Relaxed structures: P-6m2 NbN(10-10) on Fm-3m KH(100)

9 cells of NbN(10-10) on 5 of KH(100), with [1-210] along [01-3]; the film is strained by +3.2% and +0.5% in the plane and −0.9% along its normal. The learned potential PET-MAD placed the film on the substrate, for up to three pairs of terminations. DFT then relaxed up to 6 Å on each side of the interface, with the rest of the substrate held and the rest of the film rigid, and the same atoms of each slab alone.

The interface (35 H, 35 K, 45 N and 45 Nb atoms), relaxed in r2SCAN+rVV10:
160
Lattice="3.9764 7.9528 0 -7.9528 3.9764 0 0 0 44.8" pbc="T T F"
K 0 0 7.095
H -1.993 1.987 7.142
K -3.977 3.976 7.095
K 0 3.976 7.095
H -5.97 5.963 7.142
H -1.993 5.963 7.142
H 1.983 5.963 7.142
K -3.977 7.953 7.095
K 0 7.953 7.095
H -1.994 9.94 7.142
H -0.002 0.004 9.906
K -1.979 1.996 9.909
H -3.978 3.98 9.906
H -0.002 3.98 9.906
K -5.955 5.973 9.909
K -1.979 5.973 9.909
K 1.997 5.973 9.909
H -3.978 7.957 9.906
H -0.002 7.957 9.906
K -1.979 9.949 9.909
K 0 0 12.716
H -1.988 1.988 12.716
K -3.976 3.976 12.716
K 0 3.976 12.716
H -5.965 5.965 12.716
H -1.988 5.965 12.716
H 1.988 5.965 12.716
K -3.976 7.953 12.716
K 0 7.953 12.716
H -1.988 9.941 12.716
H 0 0 15.528
K -1.988 1.988 15.528
H -3.976 3.976 15.528
H 0 3.976 15.528
K -5.965 5.965 15.528
K -1.988 5.965 15.528
K 1.988 5.965 15.528
H -3.976 7.953 15.528
H 0 7.953 15.528
K -1.988 9.941 15.528
K 0 0 18.339
H -1.988 1.988 18.339
K -3.976 3.976 18.339
K 0 3.976 18.339
H -5.965 5.965 18.339
H -1.988 5.965 18.339
H 1.988 5.965 18.339
K -3.976 7.953 18.339
K 0 7.953 18.339
H -1.988 9.941 18.339
K -1.993 1.992 21.132
H -0.005 3.983 21.107
K -5.966 5.973 21.127
K -1.997 5.968 21.136
K 1.981 5.975 21.135
H -3.998 3.969 21.163
H -3.966 7.974 21.166
H -0.021 7.973 21.171
K -1.995 9.949 21.244
H -3.969 11.923 21.165
H -2.034 2.059 23.795
H -6.012 5.939 23.787
H 2.014 5.931 23.801
H -1.937 6.006 23.806
K -0.003 3.987 23.988
K -0.025 0.048 24.106
K -3.96 4.001 24.1
K 0.007 7.932 24.118
K -4.008 7.958 24.104
H -2.018 9.957 24.217
N -0.098 3.991 26.946
N -1.414 1.32 26.981
N -4.06 2.679 26.959
N -6.74 4.007 26.956
N -2.773 5.305 26.979
N -5.383 6.659 26.983
N 1.212 6.665 26.977
N -1.414 7.956 26.957
N -4.087 9.282 26.959
Nb -2.088 9.957 27.496
Nb 0.565 2.002 27.565
Nb -2.092 3.329 27.566
Nb -4.74 4.657 27.587
Nb 1.893 4.656 27.565
Nb -0.766 5.983 27.56
Nb -3.413 7.305 27.59
Nb 3.207 7.307 27.587
Nb 0.569 8.632 27.59
N -0.76 2.668 29.316
N -3.416 3.991 29.325
N -6.065 5.318 29.32
N 0.561 5.317 29.315
N -2.088 6.643 29.32
N -4.737 7.971 29.326
N 1.888 7.969 29.33
N -0.762 9.295 29.31
N -3.414 10.619 29.309
Nb -0.099 0.679 30.147
Nb -2.751 2.006 30.148
Nb -5.405 3.325 30.139
Nb 1.225 3.331 30.145
Nb -1.424 4.655 30.144
Nb 2.551 5.979 30.147
Nb -0.101 7.306 30.147
Nb -2.748 8.637 30.14
Nb -4.076 5.981 30.152
N -1.425 1.342 31.844
N -4.076 2.667 31.844
N -6.727 3.993 31.844
N -0.099 3.993 31.844
N -2.75 5.318 31.844
N -5.401 6.644 31.844
N 1.226 6.644 31.844
N -1.425 7.969 31.844
N -4.076 9.294 31.844
Nb 0.561 2.004 32.687
Nb -2.089 3.329 32.687
Nb -4.74 4.655 32.687
Nb 1.887 4.655 32.687
Nb -0.764 5.98 32.687
Nb -3.415 7.306 32.687
Nb 3.212 7.306 32.687
Nb 0.561 8.631 32.687
Nb -2.089 9.957 32.687
N -0.765 2.668 34.369
N -3.416 3.993 34.369
N -6.066 5.318 34.369
N 0.561 5.318 34.369
N -2.09 6.644 34.369
N -4.741 7.969 34.369
N 1.886 7.969 34.369
N -0.765 9.295 34.369
N -3.416 10.62 34.369
Nb -0.1 0.679 35.226
Nb -2.751 2.004 35.226
Nb -5.402 3.329 35.226
Nb 1.225 3.33 35.226
Nb -1.426 4.655 35.226
Nb -4.077 5.98 35.226
Nb 2.55 5.98 35.226
Nb -0.1 7.306 35.226
Nb -2.751 8.631 35.226
N -1.426 1.34 36.917
N -4.077 2.666 36.917
N -6.728 3.991 36.917
N -0.101 3.991 36.917
N -2.752 5.317 36.917
N -5.403 6.642 36.917
N 1.224 6.642 36.917
N -1.426 7.968 36.917
N -4.077 9.293 36.917
Nb 0.561 2.005 37.699
Nb -2.09 3.33 37.699
Nb -4.741 4.656 37.699
Nb 1.886 4.656 37.699
Nb -0.765 5.981 37.699
Nb -3.416 7.307 37.699
Nb 3.212 7.307 37.699
Nb 0.561 8.632 37.699
Nb -2.09 9.958 37.699

The strained slab of P-6m2 NbN(10-10) alone (45 N and 45 Nb atoms), relaxed in r2SCAN+rVV10:
90
Lattice="3.9764 7.9528 0 -7.9528 3.9764 0 0 0 24" pbc="T T F"
N -1.426 1.343 6.664
N -4.077 2.669 6.664
N -6.728 3.994 6.664
N -0.101 3.994 6.664
N -2.751 5.32 6.664
N -5.402 6.645 6.664
N 1.225 6.645 6.664
N -1.426 7.971 6.664
N -4.077 9.296 6.664
Nb 0.562 2.006 7.234
Nb -2.089 3.332 7.234
Nb -4.74 4.657 7.234
Nb 1.887 4.658 7.234
Nb -0.764 5.983 7.234
Nb -3.415 7.308 7.234
Nb 3.213 7.308 7.234
Nb 0.562 8.634 7.234
Nb -2.089 9.959 7.234
N -0.763 2.669 9.002
N -3.414 3.994 9.002
N -6.065 5.32 9.002
N 0.563 5.32 9.002
N -2.088 6.645 9.001
N -4.739 7.971 9.002
N 1.888 7.971 9.002
N -0.763 9.296 9.002
N -3.414 10.621 9.002
Nb -0.1 0.68 9.826
Nb -2.751 2.006 9.826
Nb -5.402 3.331 9.826
Nb 1.225 3.331 9.826
Nb -1.426 4.657 9.826
Nb -4.077 5.982 9.826
Nb 2.551 5.982 9.826
Nb -0.1 7.308 9.826
Nb -2.751 8.633 9.826
N -1.425 1.343 11.524
N -4.076 2.669 11.524
N -6.727 3.994 11.524
N -0.099 3.994 11.524
N -2.75 5.32 11.524
N -5.401 6.645 11.524
N 1.226 6.645 11.524
N -1.425 7.971 11.524
N -4.076 9.296 11.524
Nb 0.561 2.006 12.367
Nb -2.089 3.331 12.367
Nb -4.74 4.656 12.367
Nb 1.887 4.656 12.367
Nb -0.764 5.982 12.367
Nb -3.415 7.307 12.367
Nb 3.212 7.307 12.367
Nb 0.561 8.633 12.367
Nb -2.089 9.958 12.367
N -0.765 2.669 14.048
N -3.416 3.995 14.048
N -6.067 5.32 14.048
N 0.561 5.32 14.048
N -2.09 6.646 14.048
N -4.741 7.971 14.048
N 1.886 7.971 14.048
N -0.765 9.297 14.048
N -3.416 10.622 14.048
Nb -0.101 0.68 14.906
Nb -2.751 2.006 14.906
Nb -5.402 3.331 14.906
Nb 1.225 3.331 14.906
Nb -1.426 4.657 14.906
Nb -4.077 5.982 14.906
Nb 2.55 5.982 14.906
Nb -0.101 7.308 14.906
Nb -2.751 8.633 14.906
N -1.427 1.342 16.597
N -4.078 2.667 16.597
N -6.728 3.993 16.597
N -0.101 3.993 16.597
N -2.752 5.318 16.597
N -5.403 6.644 16.597
N 1.224 6.644 16.597
N -1.427 7.969 16.597
N -4.078 9.295 16.597
Nb 0.56 2.007 17.379
Nb -2.09 3.332 17.379
Nb -4.741 4.657 17.379
Nb 1.886 4.657 17.379
Nb -0.765 5.983 17.379
Nb -3.416 7.308 17.379
Nb 3.211 7.308 17.379
Nb 0.561 8.634 17.379
Nb -2.09 9.959 17.379
